Relaxed structures: Fm-3m NaI(100) on P3121 Te(10-10)

4 cells of NaI(100) on 3 of Te(10-10), with [011] along [1-210]; the film is strained by −1.0% and −1.1% in the plane and +0.7% along its normal. The learned potential PET-MAD placed the film on the substrate, for up to three pairs of terminations. DFT then relaxed up to 6 Å on each side of the interface, with the rest of the substrate held and the rest of the film rigid, and the same atoms of each slab alone.

The interface (24 I, 24 Na and 54 Te atoms), relaxed in r2SCAN+rVV10:
102
Lattice="4.4666 0 0 0 17.851 0 0 0 53.76" pbc="T T F"
Te 2.749 5.838 6.539
Te 2.749 11.788 6.539
Te 2.749 17.738 6.539
Te 1.069 1.902 7.452
Te 1.069 7.852 7.452
Te 1.069 13.802 7.452
Te 2.817 3.876 8.564
Te 2.817 9.826 8.564
Te 2.817 15.777 8.564
Te 0.573 5.936 10.46
Te 0.573 11.886 10.46
Te 0.573 17.837 10.46
Te 3.282 1.983 11.473
Te 3.282 7.934 11.473
Te 3.282 13.884 11.473
Te 0.592 3.967 12.499
Te 0.592 9.917 12.499
Te 0.592 15.868 12.499
Te 2.826 0 14.315
Te 2.826 5.95 14.315
Te 2.826 11.901 14.315
Te 1.048 1.983 15.341
Te 1.048 7.934 15.341
Te 1.048 13.884 15.341
Te 2.826 3.967 16.367
Te 2.826 9.917 16.367
Te 2.826 15.868 16.367
Te 0.592 0 18.183
Te 0.592 5.95 18.183
Te 0.592 11.901 18.183
Te 3.282 1.983 19.209
Te 3.282 7.934 19.209
Te 3.282 13.884 19.209
Te 0.592 3.967 20.235
Te 0.592 9.917 20.235
Te 0.592 15.868 20.235
Te 2.826 0 22.051
Te 2.826 5.95 22.051
Te 2.826 11.901 22.051
Te 1.048 1.983 23.077
Te 1.048 7.934 23.077
Te 1.048 13.884 23.077
Te 2.793 3.983 24.106
Te 2.796 9.928 24.095
Te 2.814 15.872 24.099
Te 0.519 0.048 25.911
Te 0.558 11.995 25.886
Te 0.507 6.033 26.049
Te 3.203 1.995 26.947
Te 3.28 13.933 27.009
Te 3.223 8.021 27.115
Te 0.467 3.96 27.946
Te 0.482 10.08 27.939
Te 0.527 15.951 27.943
I 1.796 0.966 30.975
I 1.841 14.269 31.109
Na 4.066 3.196 31.222
I 1.914 5.451 31.163
Na 4.116 12.05 31.186
Na 4.026 16.575 31.157
Na 4.149 7.612 31.275
I 1.946 9.817 31.307
Na 1.846 0.933 34.278
Na 1.851 14.32 34.337
I 4.076 16.562 34.337
I 4.088 3.156 34.37
Na 1.866 5.4 34.366
I 4.108 7.619 34.431
Na 1.868 9.863 34.436
I 4.095 12.102 34.39
I 1.856 0.934 37.59
Na 4.09 3.166 37.59
I 1.856 5.397 37.59
Na 4.09 7.628 37.59
I 1.856 9.86 37.59
Na 4.09 12.091 37.59
I 1.856 14.323 37.59
Na 4.09 16.554 37.59
Na 1.856 0.934 40.802
I 4.09 3.166 40.802
Na 1.856 5.397 40.802
I 4.09 7.628 40.802
Na 1.856 9.86 40.802
I 4.09 12.091 40.802
Na 1.856 14.323 40.802
I 4.09 16.554 40.802
I 1.859 0.935 43.971
Na 4.1 3.169 44.04
I 1.859 5.397 43.971
Na 4.1 7.632 44.04
I 1.859 9.86 43.971
Na 4.1 12.095 44.04
I 1.859 14.323 43.971
Na 4.1 16.557 44.04
Na 1.864 0.935 47.081
Na 1.864 5.398 47.081
Na 1.864 9.86 47.081
Na 1.864 14.323 47.081
I 4.096 3.165 47.266
I 4.096 7.628 47.266
I 4.096 12.091 47.266
I 4.096 16.553 47.266

The strained slab of Fm-3m NaI(100) alone (24 I and 24 Na atoms), relaxed in r2SCAN+rVV10:
48
Lattice="4.4666 0 0 0 17.851 0 0 0 30.24" pbc="T T F"
I 1.846 0.934 7.059
I 1.853 5.397 7.054
I 1.858 9.863 7.053
I 1.848 14.324 7.054
Na 4.083 3.163 7.238
Na 4.085 7.628 7.237
Na 4.09 12.097 7.238
Na 4.077 16.555 7.239
Na 1.849 0.934 10.271
I 4.082 3.167 10.343
Na 1.851 5.4 10.269
I 4.086 7.63 10.343
Na 1.85 9.86 10.267
I 4.083 12.095 10.345
Na 1.85 14.321 10.269
I 4.081 16.556 10.345
I 1.85 0.937 13.511
Na 4.083 3.168 13.511
I 1.85 5.399 13.511
Na 4.083 7.631 13.511
I 1.85 9.862 13.511
Na 4.083 12.094 13.511
I 1.85 14.325 13.511
Na 4.083 16.556 13.511
Na 1.85 0.937 16.723
I 4.083 3.168 16.723
Na 1.85 5.399 16.723
I 4.083 7.631 16.723
Na 1.85 9.862 16.723
I 4.083 12.094 16.723
Na 1.85 14.325 16.723
I 4.083 16.556 16.723
I 1.853 0.937 19.892
I 1.853 5.4 19.892
I 1.853 9.863 19.892
I 1.853 14.325 19.892
Na 4.093 3.171 19.961
Na 4.093 7.634 19.961
Na 4.093 12.097 19.961
Na 4.093 16.56 19.961
Na 1.857 0.937 23.002
Na 1.857 5.4 23.002
Na 1.857 9.863 23.002
Na 1.857 14.325 23.002
I 4.089 3.168 23.187
I 4.089 7.63 23.187
I 4.089 12.093 23.187
I 4.089 16.556 23.187
